Relaxed structures from a DFT study of an O vacancy near the interface of amorphous Al2O3 on amorphous InGa3Zn2O8

They can include metastable forms and reference structures, such as a clean host or a free molecule. Learned potentials proposed many of the starting structures, and made any amorphous part.

A periodic cell (Al52Ga30In10O157Zn20, charge +1, net moment 1 μB), relaxed in r2SCAN:
269
Lattice="11 0 0 0 11 0 0 0 25.3497" pbc="T T T"
Ga 8.386 3.9 0.219
O 7.88 9.387 0.232
O 0.32 9.91 0.292
In 2.549 3.889 0.438
Zn 7.59 0.362 0.715
Zn 3.659 0.635 0.696
O 5.618 7.183 0.713
Ga 9.607 9.095 0.915
Ga 5.56 5.229 0.991
Ga 3.476 7.334 1.028
O 8.969 5.453 1.141
O 5.814 3.193 1.214
O 3.701 5.457 1.169
In 10.998 6.193 1.232
O 1.541 7.721 1.203
O 8.997 2.793 1.591
O 3.017 2.26 1.672
Zn 10.936 2.875 1.668
O 0.393 0.998 1.777
O 3.323 10.065 1.752
Zn 1.466 9.671 1.923
O 8.999 10.556 2.13
O 6.266 0.353 2.161
O 0.789 4.466 2.298
O 9.859 7.793 2.303
Ga 5.998 2.09 2.636
Zn 8.296 6.358 2.744
O 5.986 5.487 2.844
O 3.945 7.772 2.833
Ga 10.306 0.373 3.148
O 7.265 7.94 3.145
Zn 8.687 3.583 3.276
Ga 2.781 1.972 3.449
Ga 5.625 7.252 3.447
In 7.276 9.975 3.401
Ga 3.859 9.808 3.488
O 0.373 9.815 3.612
O 4.601 2.527 3.876
Zn 4.723 4.572 3.941
O 0.92 6.723 3.875
Ga 10.671 8.064 3.95
O 7.237 2.425 3.967
O 2.866 0.307 4.146
Ga 1.216 4.809 4.058
O 9.922 1.803 4.291
O 8.7 5.17 4.275
Zn 2.762 7.117 4.371
O 5.446 9.674 4.396
O 1.686 2.92 4.545
O 3.041 5.189 4.68
O 8.554 10.62 4.944
O 3.004 8.871 5.094
Zn 1.625 10.27 5.145
Ga 8.216 1.451 5.246
O 5.197 7.121 5.28
Ga 5.385 2.401 5.592
O 9.928 7.945 5.601
O 5.811 4.22 5.682
Zn 10.646 2.866 5.793
O 0.408 4.675 5.775
Ga 4.721 8.796 6.032
In 7.742 4.895 6.13
O 6.554 1.112 6.155
O 8.678 2.815 6.53
In 2.342 3.862 6.505
Zn 4.726 5.802 6.583
Zn 10.599 6.264 6.576
In 8.873 9.393 6.631
O 3.926 2.397 6.739
O 0.526 10.284 6.677
O 4.518 10.383 7.039
O 6.859 8.997 7.176
O 0.868 2.437 7.369
O 1.128 7.076 7.433
O 8.993 5.744 7.464
Ga 6.317 10.768 7.484
Zn 1.486 0.606 7.651
O 3.398 5.101 7.773
Ga 0.706 8.769 7.773
O 6.193 5.836 7.88
O 4.134 7.942 7.887
O 8.473 0.121 7.991
Ga 4.329 1.849 8.436
In 7.933 2.197 8.498
O 9.93 8.951 8.507
Zn 2.618 6.668 8.675
Ga 3.779 9.708 8.668
O 6.015 1.164 8.758
O 3.03 0.652 8.864
In 6.039 7.712 8.911
O 1.953 9.365 8.955
Ga 0.253 2.655 9.123
Ga 5.472 4.721 9.227
Zn 8.688 5.109 9.266
O 0.103 0.77 9.507
O 9.58 3.196 9.524
O 7.115 3.887 9.452
Ga 9.485 10.8 9.605
O 4.348 3.224 9.67
O 5.417 9.668 9.653
O 1.425 3.908 9.78
Ga 9.407 7.893 9.976
O 10.086 6.234 10.119
O 7.658 7.373 10.189
O 4.952 6.141 10.302
Zn 1.712 10.896 10.273
O 8.22 0.953 10.491
Zn 6.319 0.16 10.575
O 1.961 6.786 10.597
Ga 2.856 3.229 10.739
O 9.836 9.469 10.985
In 0.547 5.309 11.196
O 2.108 1.631 11.37
O 2.83 9.767 11.372
In 8.942 2.663 11.608
Ga 2.155 8.15 11.809
Zn 7.518 6.419 11.931
Ga 4.343 5.903 12.022
O 10.949 3.394 12.132
O 3.22 4.391 12.139
O 8.559 4.768 12.118
Zn 3.314 0.184 12.504
Ga 0.761 1.591 12.693
O 3.54 7.404 12.838
Ga 9.91 9.156 12.818
O 4.449 1.636 12.866
O 8.336 8.09 12.938
O 9.958 1.171 13.012
O 5.92 5.654 12.962
O 0.584 8.267 12.992
O 7.453 2.663 13.263
O 0.481 5.644 13.314
Ga 6.174 1.344 13.396
O 1.558 0.053 13.493
Zn 3.412 3.098 13.594
Al 8.148 4.265 13.74
Al 0.211 4.03 13.908
O 1.454 2.713 14.013
O 6.741 10.586 14.08
Ga 7.236 8.799 14.199
Al 0.575 7.057 14.329
O 9.741 9.977 14.482
O 9.606 3.771 14.623
Al 3.67 7.545 14.624
O 7.736 5.702 14.714
Ga 9.7 0.845 14.826
Al 5.899 5.801 14.787
O 5.822 7.711 14.907
O 4.143 5.837 14.962
O 3.325 9.329 15.016
Al 1.962 10.544 15.092
O 2.046 6.91 15.226
O 5.734 1.628 15.305
O 3.341 3.481 15.53
O 10.262 7.36 15.48
Al 6.586 0.184 15.802
O 0.909 4.325 15.763
Al 2.631 5.23 15.775
Al 1.597 2.549 15.863
O 8.113 8.455 15.932
O 2.448 0.988 16.002
O 10.738 1.899 16.048
Al 8.652 6.634 15.954
O 8.32 0.485 16.093
O 5.988 4.331 16.114
Al 10.003 9.071 16.059
O 0.709 9.772 16.083
Al 4.911 2.923 16.19
Al 9.908 3.592 16.431
O 5.732 9.847 16.478
Al 4.07 9.438 16.63
Al 6.328 8.137 16.802
O 9.162 5.209 16.911
O 8.184 2.98 17.018
O 7.057 6.484 17.114
O 4.342 7.77 17.103
Al 7.39 4.596 17.234
O 2.722 5.389 17.542
Al 8.177 1.375 17.639
O 3.022 10.27 17.648
O 4.478 2.161 17.696
O 1.742 2.638 17.769
Al 1.286 9.705 17.786
Al 2.882 1.112 17.904
Al 3.066 7.041 18.136
O 10.29 9.182 18.073
O 6.654 0.643 18.173
O 10.506 3.521 18.199
O 1.577 8.023 18.185
Al 1.396 4.411 18.361
O 6.932 8.586 18.436
Al 0.116 1.867 18.546
O 1.045 0.276 18.592
O 9.528 0.922 18.628
O 0.296 5.778 18.571
Al 9.614 5.106 18.911
Al 7.434 6.912 18.929
Al 10.94 7.475 18.931
O 7.631 4.871 19.013
O 9.181 6.939 19.023
Al 5.299 1.651 19.209
Al 6.507 10.103 19.365
Al 9.604 10.293 19.37
O 3.595 0.985 19.635
O 4.868 9.406 19.685
O 3.614 6.842 19.776
O 6.155 2.98 20.112
O 2.056 4.298 20.07
O 6.12 6.512 20.07
O 8.098 10.08 20.198
O 0.658 1.956 20.256
Al 1.114 0.205 20.5
O 5.952 0.544 20.543
Al 6.313 4.768 20.502
O 9.915 4.767 20.643
O 2.231 9.793 20.572
O 0.344 7.555 20.652
Al 5.062 7.883 20.665
Al 3.896 10.511 20.662
Al 3.099 5.552 20.837
O 10.582 10.361 20.793
Al 1.463 3.094 21.26
O 4.523 4.638 21.372
Al 6.739 1.882 21.479
Al 0.173 5.883 21.523
Al 1.867 8.197 21.544
O 6.394 8.625 21.64
O 1.93 6.29 21.925
O 3.719 8.243 21.894
Al 7.754 9.61 21.89
O 8.415 2.385 21.97
O 7.333 4.924 22.021
Al 9.027 4.268 22.141
O 1.159 0.439 22.289
O 2.829 2.494 22.259
O 0.52 4.022 22.386
O 4.077 10.99 22.444
Al 10.767 10.209 22.618
Al 4.276 3.442 22.663
O 9.896 6.076 22.743
O 9.235 9.085 22.72
O 7.245 0.137 22.838
O 5.763 2.502 22.831
O 0.958 8.86 23.044
Al 2.636 0.864 23.057
O 5.117 6.409 23.39
Al 8.585 1.396 23.463
Al 6.689 5.781 23.451
Al 4.32 7.924 23.5
Al 5.518 10.821 23.518
Al 9.349 7.499 23.552
O 10.079 0.498 23.884
O 9.367 3.799 23.943
Al 0.134 3.98 24.075
O 7.686 7.128 24.057
O 5.482 9.166 24.155
O 4.143 3.512 24.423
O 2.215 0.555 24.706
O 2.994 8.015 24.656
Al 5.793 2.625 24.768
O 6.714 4.587 24.829
Al 1.175 8.399 24.793
O 5.205 0.889 24.884
O 7.62 1.943 24.857
O 1.011 5.179 24.995
O 10.379 7.721 24.982
O 0.609 2.602 25.079
Al 6.671 8.207 25.079
Al 0.506 0.758 25.247

A periodic cell (Al52Ga30In10O157Zn20, charge +1, net moment 1 μB), relaxed in r2SCAN:
269
Lattice="11 0 0 0 11 0 0 0 25.3497" pbc="T T T"
O 7.869 9.366 0.199
Ga 8.328 3.914 0.271
O 0.304 9.898 0.294
In 2.543 3.861 0.418
O 5.566 7.155 0.596
Zn 7.545 0.318 0.666
Zn 3.653 0.61 0.702
Ga 9.588 9.091 0.921
Ga 5.54 5.22 0.97
Ga 3.453 7.316 1.035
O 3.682 5.435 1.147
O 8.948 5.48 1.094
O 5.837 3.193 1.183
O 1.528 7.715 1.212
In 10.996 6.188 1.263
O 8.995 2.812 1.598
O 3.023 2.241 1.657
Zn 10.934 2.859 1.688
O 3.307 10.032 1.737
O 0.379 0.985 1.78
Zn 1.445 9.666 1.935
O 6.248 0.345 2.149
O 8.974 10.553 2.11
O 0.783 4.452 2.293
O 9.837 7.787 2.303
Ga 5.998 2.087 2.613
Zn 8.27 6.363 2.73
O 5.975 5.504 2.811
O 3.94 7.75 2.821
O 7.226 7.962 3.057
Ga 10.27 0.367 3.151
Zn 8.709 3.576 3.313
Ga 2.785 1.973 3.441
In 7.261 9.984 3.418
Ga 5.617 7.261 3.466
Ga 3.848 9.802 3.474
O 0.346 9.81 3.603
O 4.601 2.535 3.846
O 0.881 6.704 3.844
O 7.225 2.431 3.95
Zn 4.716 4.582 3.922
Ga 10.641 8.057 3.959
O 2.859 0.3 4.123
Ga 1.204 4.789 4.058
O 9.916 1.841 4.261
O 8.686 5.198 4.26
Zn 2.722 7.106 4.34
O 5.424 9.652 4.397
O 1.685 2.911 4.537
O 3.03 5.192 4.657
O 8.587 10.643 4.921
O 2.961 8.861 5.062
Zn 1.595 10.283 5.122
Ga 8.216 1.469 5.229
O 5.195 7.125 5.285
Ga 5.399 2.416 5.56
O 9.92 7.967 5.615
O 5.816 4.233 5.654
Zn 10.628 2.86 5.826
O 0.405 4.666 5.778
Ga 4.636 8.777 6.029
O 6.547 1.091 6.107
In 7.748 4.931 6.14
O 8.661 2.833 6.507
In 2.334 3.856 6.503
Zn 4.737 5.781 6.568
Zn 10.616 6.282 6.573
O 3.926 2.389 6.697
In 8.953 9.491 6.672
O 0.512 10.304 6.668
O 4.472 10.381 7.025
O 6.934 9.065 7.217
O 0.863 2.403 7.38
O 1.177 7.082 7.392
Ga 6.263 10.775 7.431
O 9.036 5.729 7.475
Zn 1.568 0.591 7.608
O 3.41 5.092 7.757
O 6.232 5.862 7.84
Ga 0.715 8.765 7.751
O 4.153 7.949 7.865
O 8.623 0.203 8.063
Ga 4.345 1.881 8.399
In 7.949 2.216 8.495
O 9.973 8.909 8.498
Zn 2.652 6.67 8.643
O 6.027 1.165 8.708
Ga 3.783 9.705 8.686
O 3.041 0.71 8.889
In 6.092 7.753 8.879
O 1.954 9.428 8.901
Ga 0.275 2.636 9.141
Ga 5.533 4.758 9.207
Zn 8.738 5.108 9.274
O 9.601 3.19 9.54
O 7.154 3.913 9.459
O 4.423 3.255 9.63
O 0.104 0.831 9.744
O 5.4 9.672 9.657
Ga 9.462 10.877 9.739
O 1.477 3.885 9.773
Ga 9.42 7.903 9.956
O 10.097 6.242 10.166
O 7.675 7.383 10.198
O 4.999 6.198 10.255
Zn 1.724 10.914 10.284
Zn 6.198 0.233 10.547
O 8.127 0.963 10.607
O 2.019 6.793 10.582
Ga 2.939 3.237 10.69
O 9.812 9.47 11.006
In 0.606 5.32 11.157
O 2.826 9.762 11.324
O 2.34 1.681 11.492
In 8.988 2.671 11.622
Ga 2.154 8.167 11.799
Zn 7.565 6.441 11.945
Ga 4.416 6.019 11.974
O 5.22 0.871 12.133
O 0.012 3.413 12.103
O 3.364 4.436 12.057
O 8.557 4.756 12.154
Zn 3.474 0.166 12.454
Ga 0.884 1.589 12.7
Ga 9.89 9.139 12.831
O 3.549 7.441 12.85
O 10.074 1.199 13.03
O 5.938 5.708 12.974
O 8.307 8.098 13
O 0.591 8.279 12.987
O 7.512 2.628 13.341
O 0.618 5.648 13.312
O 1.766 0.096 13.5
Ga 6.308 1.269 13.522
Zn 3.243 3.618 13.686
Al 0.204 4.048 13.846
Al 8.153 4.258 13.773
O 1.469 2.773 14.036
Al 0.605 7.076 14.324
Ga 7.235 8.826 14.287
O 6.785 10.594 14.258
O 9.756 9.988 14.482
O 9.649 3.84 14.611
Al 3.692 7.563 14.642
Ga 9.726 0.864 14.828
O 7.727 5.68 14.764
Al 5.89 5.808 14.804
O 4.108 5.813 14.938
O 5.808 7.704 14.963
O 3.375 9.33 15.064
Al 2.03 10.554 15.124
O 5.578 1.6 15.244
O 2.053 6.956 15.273
O 10.267 7.377 15.442
O 3.303 3.522 15.575
O 0.889 4.355 15.832
Al 1.578 2.561 15.893
Al 2.588 5.292 15.856
Al 6.554 0.274 16.041
O 2.447 1.016 16.029
O 10.764 1.936 16.049
Al 8.666 6.657 15.96
O 8.127 8.453 15.996
O 8.364 0.54 16.074
O 5.968 4.315 16.111
Al 10.016 9.084 16.053
O 0.729 9.779 16.074
Al 4.873 2.927 16.205
Al 9.997 3.687 16.41
O 5.745 9.827 16.581
Al 4.085 9.412 16.698
O 8.278 3.071 16.895
O 9.213 5.28 16.938
Al 6.329 8.123 16.876
O 7.046 6.462 17.131
Al 7.411 4.612 17.19
O 4.326 7.736 17.155
Al 8.249 1.497 17.571
O 2.711 5.397 17.604
O 2.994 10.274 17.645
O 4.397 2.205 17.707
O 6.619 0.957 17.85
O 1.721 2.642 17.799
Al 1.269 9.704 17.79
Al 2.864 1.123 17.918
O 10.282 9.187 18.072
O 10.512 3.547 18.216
Al 3.042 7.048 18.199
O 1.561 8.034 18.241
Al 1.371 4.409 18.396
Al 0.11 1.881 18.549
O 6.898 8.488 18.533
O 1.012 0.27 18.598
O 9.513 0.967 18.632
O 0.3 5.799 18.609
Al 9.618 5.114 18.906
O 7.625 4.824 18.994
Al 7.408 6.814 18.974
Al 10.91 7.485 18.979
Al 5.353 1.592 19.116
O 9.156 6.925 19.081
Al 9.597 10.328 19.354
O 3.592 0.951 19.619
O 4.715 9.252 19.678
O 3.564 6.769 19.836
Al 6.447 9.718 19.755
O 6.184 2.864 20.14
O 2.01 4.263 20.106
O 6.078 6.411 20.11
O 8.138 10.081 20.218
O 0.622 1.937 20.265
O 5.97 0.414 20.375
Al 1.081 0.191 20.499
Al 6.288 4.651 20.508
O 9.914 4.766 20.639
O 2.173 9.766 20.579
Al 3.836 10.464 20.61
O 0.308 7.531 20.708
Al 4.952 7.744 20.692
O 10.557 10.354 20.802
Al 3.063 5.475 20.89
Al 1.434 3.047 21.282
O 4.501 4.545 21.357
O 6.428 8.705 21.375
Al 6.773 1.689 21.499
Al 0.155 5.849 21.547
Al 1.831 8.181 21.574
O 8.439 2.366 21.94
O 3.672 8.231 21.924
Al 7.802 9.638 21.924
O 7.334 4.871 22.009
O 1.903 6.249 21.967
Al 9.018 4.225 22.089
O 1.136 0.434 22.288
O 2.801 2.456 22.272
O 0.474 3.97 22.397
O 4.056 10.97 22.394
Al 4.283 3.351 22.64
Al 10.755 10.224 22.633
O 7.124 0.123 22.714
O 5.761 2.413 22.811
O 9.88 5.986 22.807
O 9.241 9.076 22.767
Al 2.623 0.822 23.048
O 0.94 8.863 23.064
O 5.137 6.433 23.203
Al 6.683 5.764 23.404
Al 4.288 7.893 23.516
Al 5.488 10.819 23.478
Al 8.82 1.756 23.576
Al 9.356 7.463 23.567
O 10.107 0.558 23.915
O 9.36 3.602 23.944
O 7.665 7.132 23.988
Al 0.132 3.972 24.09
O 5.502 9.135 24.056
O 4.156 3.486 24.399
O 2.216 0.521 24.701
Al 5.787 2.577 24.745
O 2.975 7.991 24.663
O 6.711 4.6 24.795
Al 1.154 8.391 24.809
O 5.193 0.845 24.88
O 7.598 1.929 24.857
O 0.989 5.18 24.999
O 10.371 7.702 24.993
Al 6.663 8.197 25.038
O 0.641 2.601 25.091
Al 0.518 0.747 25.267

A periodic cell (Al52Ga30In10O157Zn20), relaxed in r2SCAN:
269
Lattice="11 0 0 0 11 0 0 0 25.3497" pbc="T T T"
Ga 8.367 3.902 0.236
O 7.867 9.372 0.226
O 0.28 9.9 0.284
In 2.515 3.895 0.437
Zn 7.564 0.327 0.725
Zn 3.602 0.67 0.683
O 5.618 7.185 0.745
Ga 9.583 9.084 0.932
Ga 5.541 5.228 0.971
Ga 3.429 7.334 1.008
O 5.783 3.183 1.216
O 3.682 5.463 1.158
O 8.944 5.461 1.165
O 1.508 7.721 1.198
In 10.977 6.184 1.252
O 8.977 2.817 1.618
O 2.984 2.282 1.68
Zn 10.923 2.861 1.697
O 3.281 10.091 1.722
O 0.349 0.978 1.77
Zn 1.428 9.705 1.909
O 8.975 10.549 2.141
O 6.265 0.346 2.185
O 0.78 4.457 2.328
O 9.858 7.791 2.329
Ga 6.026 2.089 2.633
O 5.993 5.497 2.814
Zn 8.293 6.39 2.778
O 3.917 7.808 2.784
O 7.252 7.984 3.125
Ga 10.272 0.377 3.173
Zn 8.694 3.654 3.293
Ga 5.609 7.279 3.337
Ga 3.833 9.848 3.447
Ga 2.809 2.003 3.462
In 7.275 10.004 3.476
O 0.364 9.827 3.605
O 4.633 2.526 3.88
Zn 4.761 4.563 3.92
O 0.933 6.71 3.88
O 7.269 2.444 3.951
Ga 10.695 8.068 3.967
O 2.846 0.332 4.125
Ga 1.251 4.802 4.084
O 9.989 1.862 4.293
O 8.709 5.225 4.317
Zn 2.781 7.128 4.331
O 5.402 9.752 4.387
O 1.741 2.938 4.586
O 3.09 5.202 4.684
O 8.653 10.678 4.927
O 2.935 8.907 5.039
Zn 1.588 10.342 5.136
Ga 8.284 1.514 5.23
O 5.137 7.211 5.168
Ga 5.46 2.429 5.59
O 5.879 4.244 5.637
O 10.017 7.998 5.644
O 0.5 4.69 5.828
Zn 10.679 2.902 5.883
Ga 4.611 8.853 5.974
O 6.628 1.123 6.126
In 7.787 4.976 6.217
Zn 4.776 5.85 6.417
O 8.733 2.855 6.523
In 2.419 3.854 6.539
Zn 10.722 6.32 6.59
In 9.092 9.569 6.698
O 0.52 10.299 6.685
O 4.022 2.435 6.762
O 4.511 10.446 6.986
O 7.054 9.153 7.178
Ga 6.284 10.803 7.441
O 0.931 2.462 7.466
O 9.166 5.733 7.493
O 1.312 7.046 7.467
O 6.289 5.999 7.659
Zn 1.476 0.581 7.767
O 3.614 5.087 7.757
O 4.186 8.04 7.787
Ga 0.828 8.74 7.755
O 8.799 0.236 8.098
Ga 4.412 1.934 8.487
In 8.013 2.218 8.511
O 10.095 8.849 8.478
O 6.099 1.197 8.713
Zn 2.857 6.703 8.704
Ga 3.831 9.788 8.665
In 6.158 7.827 8.753
O 3.118 0.739 8.892
O 1.995 9.54 8.878
Ga 5.421 4.83 8.958
O 7.103 4.003 9.12
Ga 0.352 2.734 9.242
Zn 8.761 5.122 9.255
O 9.634 3.235 9.562
O 5.498 9.733 9.561
O 0.216 0.869 9.715
O 4.457 3.315 9.697
Ga 9.557 10.935 9.803
O 1.589 3.961 9.865
Ga 9.485 7.923 9.93
O 4.834 6.301 9.972
O 7.751 7.369 9.984
Zn 1.891 0.051 10.362
O 10.018 6.239 10.396
Zn 6.246 0.261 10.61
O 8.192 1.021 10.571
O 2.096 6.913 10.622
Ga 3.053 3.343 10.878
O 9.785 9.48 11.012
In 0.704 5.404 11.194
O 2.989 9.801 11.282
O 2.357 1.748 11.493
In 9.082 2.602 11.697
Zn 7.817 6.338 11.697
Ga 4.406 6.389 11.761
Ga 2.178 8.306 11.867
O 5.249 1.027 12.012
O 10.921 3.572 12.106
O 8.109 4.498 12.149
O 3.528 4.671 12.134
O 6.063 6.885 12.422
Zn 3.674 0.164 12.511
Ga 1.021 1.502 12.796
O 10.217 1.081 12.858
Ga 9.851 9.095 12.869
O 3.493 7.512 12.954
O 8.523 7.796 12.989
O 0.636 8.327 12.99
O 0.787 5.654 13.294
Zn 5.96 2.161 13.372
O 1.942 0.017 13.474
Ga 6.755 8.235 13.519
O 7.95 2.344 13.683
Ga 4.379 4.001 13.715
O 6.606 10.011 13.733
Al 0.265 4.081 13.845
Al 8.111 4.136 13.855
O 1.411 2.756 14.027
Al 0.788 7.075 14.278
O 9.753 10.011 14.463
Ga 9.446 0.943 14.616
O 9.686 4.168 14.642
O 7.506 5.536 14.794
Al 3.805 7.514 14.769
O 4.282 5.64 14.859
O 5.801 7.594 15.082
O 3.435 9.309 15.07
Al 2.062 10.47 15.12
O 5.514 1.383 15.189
Al 6.476 10.905 15.22
O 2.188 6.812 15.274
O 10.413 7.263 15.333
O 3.337 3.445 15.512
Al 5.901 5.803 15.64
Al 8.847 6.468 15.699
Al 1.554 2.51 15.81
Al 2.592 5.123 15.84
O 8.082 0.398 15.871
O 10.586 1.933 15.871
O 0.911 4.298 15.868
O 2.357 0.944 16.039
Al 10.025 8.976 15.958
O 0.759 9.637 16.031
O 8.339 8.178 16.071
Al 4.824 2.672 16.19
Al 9.907 3.587 16.408
O 5.868 4.125 16.447
O 5.821 9.815 16.459
Al 6.672 8.238 16.711
Al 4.157 9.366 16.708
O 8.193 2.888 16.947
O 9.066 5.197 16.942
O 4.147 7.641 16.993
O 6.75 6.375 17.173
Al 7.392 4.427 17.354
Al 8.047 1.219 17.45
O 2.7 5.306 17.591
O 3.01 10.195 17.646
O 4.38 1.993 17.714
O 1.65 2.571 17.761
Al 1.257 9.625 17.761
Al 2.787 1.026 17.923
Al 2.98 6.98 18.138
O 10.295 9.121 18.083
O 10.438 3.483 18.201
O 1.515 7.959 18.228
O 6.629 0.633 18.327
Al 1.317 4.346 18.337
O 6.96 8.56 18.441
O 9.465 0.817 18.451
Al 0.033 1.808 18.522
O 1.017 0.217 18.566
O 0.237 5.739 18.58
Al 7.356 6.853 18.919
Al 10.866 7.445 18.947
Al 9.572 5.073 18.954
O 7.614 4.785 19.078
O 9.104 6.88 19.082
Al 5.231 1.571 19.233
Al 9.56 10.252 19.328
Al 6.485 10.081 19.371
O 3.488 0.931 19.69
O 4.843 9.355 19.66
O 3.57 6.801 19.774
O 6.068 2.923 20.143
O 1.993 4.247 20.067
O 6.073 6.454 20.084
O 0.58 1.902 20.237
O 8.067 10.084 20.221
Al 1.105 0.155 20.466
Al 6.255 4.712 20.526
O 5.821 0.472 20.629
Al 5.019 7.835 20.647
O 2.209 9.735 20.586
O 9.888 4.711 20.676
O 0.292 7.505 20.671
Al 3.887 10.466 20.686
Al 3.045 5.501 20.821
O 10.551 10.331 20.755
Al 1.404 3.035 21.246
O 4.473 4.612 21.395
Al 6.671 1.826 21.495
Al 0.14 5.839 21.537
Al 1.831 8.153 21.535
O 6.358 8.578 21.632
O 1.899 6.25 21.928
O 3.695 8.197 21.89
Al 7.711 9.576 21.89
O 8.352 2.35 21.982
O 7.287 4.888 22.037
Al 8.974 4.22 22.151
O 1.116 0.407 22.264
O 2.784 2.455 22.257
O 0.502 3.976 22.4
O 4.016 10.929 22.491
Al 10.73 10.184 22.582
Al 4.225 3.404 22.672
O 9.201 9.062 22.715
O 9.875 6.043 22.768
O 7.202 0.102 22.856
O 5.717 2.468 22.854
Al 2.582 0.828 23.049
O 0.917 8.834 23.038
O 5.087 6.386 23.449
Al 8.537 1.359 23.471
Al 6.663 5.766 23.456
Al 4.296 7.907 23.496
Al 5.474 10.8 23.538
Al 9.329 7.48 23.553
O 10.044 0.481 23.872
O 9.328 3.779 23.952
Al 0.095 3.969 24.08
O 7.663 7.111 24.055
O 5.461 9.141 24.162
O 4.106 3.491 24.434
O 2.961 8.013 24.644
O 2.158 0.557 24.702
Al 5.764 2.601 24.779
O 6.697 4.576 24.838
Al 1.133 8.392 24.787
O 5.176 0.869 24.908
O 7.592 1.916 24.875
O 0.973 5.17 25.006
O 10.345 7.705 24.994
O 0.561 2.598 25.095
Al 6.656 8.192 25.081
Al 0.449 0.753 25.24
